Relaxed structures: Fd-3m LaMg2(100) on Fm-3m ZrN(100)

1 cell of LaMg2(100) on 4 of ZrN(100), with [01-1] along [011]; the film is strained by +4.6% and +4.6% in the plane and −2.0% along its normal. The learned potential PET-MAD placed the film on the substrate, for up to three pairs of terminations. DFT then relaxed up to 6 Å on each side of the interface, with the rest of the substrate held and the rest of the film rigid, and the same atoms of each slab alone.

The interface (6 La, 12 Mg, 24 N and 24 Zr atoms), relaxed in r2SCAN+rVV10:
66
Lattice="6.4773 0 0 0 6.4773 0 0 0 38.4" pbc="T T F"
N 0.004 0.001 7.1
N 3.243 0.001 7.1
N 0.004 3.24 7.1
N 3.243 3.24 7.1
Zr 1.621 1.62 7.304
Zr 4.859 1.62 7.304
Zr 1.621 4.858 7.304
Zr 4.859 4.858 7.304
N 1.621 1.619 9.455
N 4.86 1.619 9.455
Zr -0.001 3.237 9.488
Zr 3.238 3.237 9.488
N 1.621 4.857 9.455
N 4.86 4.857 9.455
Zr -0.001 6.476 9.488
Zr 3.238 6.476 9.488
N 0 0 11.765
N 3.239 0 11.765
Zr 1.619 1.619 11.765
Zr 4.858 1.619 11.765
N 0 3.239 11.765
N 3.239 3.239 11.765
Zr 1.619 4.858 11.765
Zr 4.858 4.858 11.765
Zr 0 0 14.055
Zr 3.239 0 14.055
N 1.619 1.619 14.055
N 4.858 1.619 14.055
Zr 0 3.239 14.055
Zr 3.239 3.239 14.055
N 1.619 4.858 14.055
N 4.858 4.858 14.055
Zr 1.625 1.619 16.347
Zr 4.852 1.619 16.347
N 0 3.248 16.353
N 3.239 3.246 16.363
Zr 1.623 4.858 16.352
Zr 4.854 4.858 16.352
N 0 6.468 16.353
N 3.239 6.47 16.363
Zr 0 0.004 18.586
N 1.621 1.619 18.648
N 4.856 1.619 18.649
Zr 0 3.235 18.586
Zr 3.239 3.242 18.597
N 1.62 4.858 18.636
N 4.857 4.858 18.637
Zr 3.239 6.474 18.597
Mg 1.614 1.621 20.889
Mg 4.861 1.618 20.89
La 1.476 4.859 21.283
La 5.004 4.857 21.285
Mg 3.239 0.188 23.282
Mg 3.237 3.051 23.281
La 0 1.619 24.025
Mg 1.618 4.857 25.219
Mg 4.856 4.858 25.216
La 3.237 1.619 26.294
Mg 0.002 0.007 27.308
Mg 0.003 3.229 27.305
La 3.237 4.858 28.477
Mg 1.591 1.619 29.435
Mg 4.885 1.621 29.433
La 0 4.855 30.371
Mg 3.24 3.275 31.38
Mg 3.24 6.447 31.374

The strained slab of Fd-3m LaMg2(100) alone (6 La and 12 Mg atoms), relaxed in r2SCAN+rVV10:
18
Lattice="6.4773 0 0 0 6.4773 0 0 0 25.6" pbc="T T F"
La 3.219 4.854 7.217
Mg 1.57 1.616 7.919
Mg 4.874 1.616 7.917
La 6.463 4.854 8.996
Mg 3.224 0.004 10.095
Mg 3.224 3.228 10.095
La 6.462 1.617 11.058
Mg 1.606 4.855 12.189
Mg 4.845 4.856 12.187
La 3.225 1.617 13.265
Mg 6.468 0.005 14.279
Mg 6.469 3.227 14.276
La 3.225 4.856 15.447
Mg 1.579 1.617 16.405
Mg 4.874 1.619 16.403
La 6.466 4.853 17.342
Mg 3.229 6.445 18.345
Mg 3.228 3.273 18.35

The interface (6 La, 12 Mg, 24 N and 24 Zr atoms), relaxed in r2SCAN+rVV10:
66
Lattice="6.4773 0 0 0 6.4773 0 0 0 38.4" pbc="T T F"
N 0.004 0.001 6.914
N 3.243 0.001 6.914
N 0.004 3.24 6.914
N 3.243 3.24 6.914
Zr 1.621 1.62 7.117
Zr 4.859 1.62 7.117
Zr 1.621 4.858 7.117
Zr 4.859 4.858 7.117
N 1.621 1.619 9.269
N 4.86 1.619 9.269
Zr -0.001 3.237 9.302
Zr 3.238 3.237 9.302
N 1.621 4.857 9.269
N 4.86 4.857 9.269
Zr -0.001 6.476 9.302
Zr 3.238 6.476 9.302
N 0 0 11.578
N 3.239 0 11.578
Zr 1.619 1.619 11.578
Zr 4.858 1.619 11.578
N 0 3.239 11.578
N 3.239 3.239 11.578
Zr 1.619 4.858 11.578
Zr 4.858 4.858 11.578
Zr 0 0 13.868
Zr 3.239 0 13.868
N 1.619 1.619 13.868
N 4.858 1.619 13.868
Zr 0 3.239 13.868
Zr 3.239 3.239 13.868
N 1.619 4.858 13.868
N 4.858 4.858 13.868
Zr 1.623 1.62 16.146
Zr 4.854 1.619 16.144
N 0 3.242 16.16
N 3.239 3.241 16.22
Zr 1.636 4.858 16.153
Zr 4.842 4.858 16.153
N 0.001 6.474 16.16
N 3.239 6.476 16.22
Zr 0 0.001 18.346
Zr 0 3.239 18.346
N 1.619 4.858 18.412
N 4.86 4.858 18.414
Zr 3.239 0.052 18.481
N 1.603 1.62 18.489
N 4.874 1.62 18.485
Zr 3.239 3.187 18.481
Mg 1.53 4.858 20.58
Mg 4.957 4.859 20.58
La 0.021 1.62 21.244
Mg 3.248 0.043 22.35
Mg 3.248 3.198 22.35
La 0.008 4.86 23.601
Mg 1.646 1.621 24.497
Mg 4.854 1.621 24.496
La 3.25 4.86 25.587
Mg 0.012 0.003 26.659
Mg 0.012 3.24 26.658
La 3.252 1.622 27.713
Mg 1.643 4.864 28.717
Mg 4.855 4.864 28.72
La 0.009 1.625 29.885
Mg 3.248 0.005 30.865
Mg 3.246 3.24 30.857
La 0.01 4.861 31.599

The strained slab of Fd-3m LaMg2(100) alone (6 La and 12 Mg atoms), relaxed in r2SCAN+rVV10:
18
Lattice="6.4773 0 0 0 6.4773 0 0 0 25.6" pbc="T T F"
Mg 1.596 4.862 7.185
Mg 4.912 4.862 7.185
La 0.017 1.622 8.204
Mg 3.254 0.03 9.15
Mg 3.255 3.217 9.15
La 0.016 4.865 10.192
Mg 1.645 1.624 11.299
Mg 4.863 1.624 11.298
La 3.254 4.862 12.334
Mg 0.016 0.004 13.406
Mg 0.015 3.241 13.405
La 3.255 1.624 14.461
Mg 1.647 4.866 15.464
Mg 4.859 4.865 15.468
La 0.012 1.626 16.633
Mg 3.251 0.007 17.613
Mg 3.25 3.242 17.605
La 0.013 4.862 18.346

The interface (6 La, 12 Mg, 24 N and 24 Zr atoms), relaxed in r2SCAN+rVV10:
66
Lattice="6.4773 0 0 0 6.4773 0 0 0 40.32" pbc="T T F"
N 0.004 0.001 7.365
N 3.243 0.001 7.365
N 0.004 3.24 7.365
N 3.243 3.24 7.365
Zr 1.621 1.62 7.568
Zr 4.859 1.62 7.568
Zr 1.621 4.858 7.568
Zr 4.859 4.858 7.568
N 1.621 1.619 9.72
N 4.86 1.619 9.72
N 1.621 4.857 9.72
N 4.86 4.857 9.72
Zr -0.001 3.237 9.753
Zr 3.238 3.237 9.753
Zr -0.001 6.476 9.753
Zr 3.238 6.476 9.753
N 0 0 12.029
N 3.239 0 12.029
Zr 1.619 1.619 12.029
Zr 4.858 1.619 12.029
N 0 3.239 12.029
N 3.239 3.239 12.029
Zr 1.619 4.858 12.029
Zr 4.858 4.858 12.029
Zr 0 0 14.319
Zr 3.239 0 14.319
N 1.619 1.619 14.319
N 4.858 1.619 14.319
Zr 0 3.239 14.319
Zr 3.239 3.239 14.319
N 1.619 4.858 14.319
N 4.858 4.858 14.319
Zr 1.62 1.614 16.579
Zr 4.858 1.623 16.575
Zr 1.62 4.87 16.616
Zr 4.859 4.861 16.637
N 3.241 3.249 16.651
N 6.476 3.249 16.651
N 3.242 6.476 16.654
N 6.475 6.476 16.655
N 4.859 1.635 18.848
N 1.621 4.873 18.844
Zr 3.27 0.043 18.88
Zr 6.448 0.043 18.881
N 1.62 1.629 18.851
Zr 0.013 3.209 18.853
Zr 3.227 3.209 18.854
N 4.859 4.852 18.97
Mg 1.622 5.013 20.96
La 4.863 4.471 21.671
Mg 0.058 1.002 22.352
Mg 3.224 0.999 22.356
La 1.649 3.957 23.913
Mg 4.891 2.498 24.713
Mg 4.892 5.852 24.759
La 1.654 0.938 25.642
Mg 0.036 4.147 26.892
Mg 3.275 4.146 26.895
La 4.895 0.917 27.932
Mg 1.661 2.513 28.997
Mg 1.658 5.778 28.966
La 4.89 4.157 30.072
Mg 0.024 0.886 31.132
Mg 3.286 0.884 31.136
La 1.661 4.195 31.974
Mg 4.899 5.367 32.993

The strained slab of Fd-3m LaMg2(100) alone (6 La and 12 Mg atoms), relaxed in r2SCAN+rVV10:
18
Lattice="6.4773 0 0 0 6.4773 0 0 0 25.6" pbc="T T F"
Mg 1.677 5.496 6.677
La 4.915 4.292 7.704
Mg 0.059 1.015 8.518
Mg 3.291 1.015 8.519
La 1.675 4.245 9.65
Mg 4.915 2.633 10.69
Mg 4.914 5.899 10.708
La 1.677 1.067 11.722
Mg 0.057 4.267 12.805
Mg 3.296 4.266 12.807
La 4.916 1.037 13.844
Mg 1.682 2.633 14.909
Mg 1.679 5.897 14.878
La 4.911 4.277 15.984
Mg 0.045 1.006 17.045
Mg 3.307 1.004 17.048
La 1.682 4.315 17.886
Mg 4.92 5.486 18.906
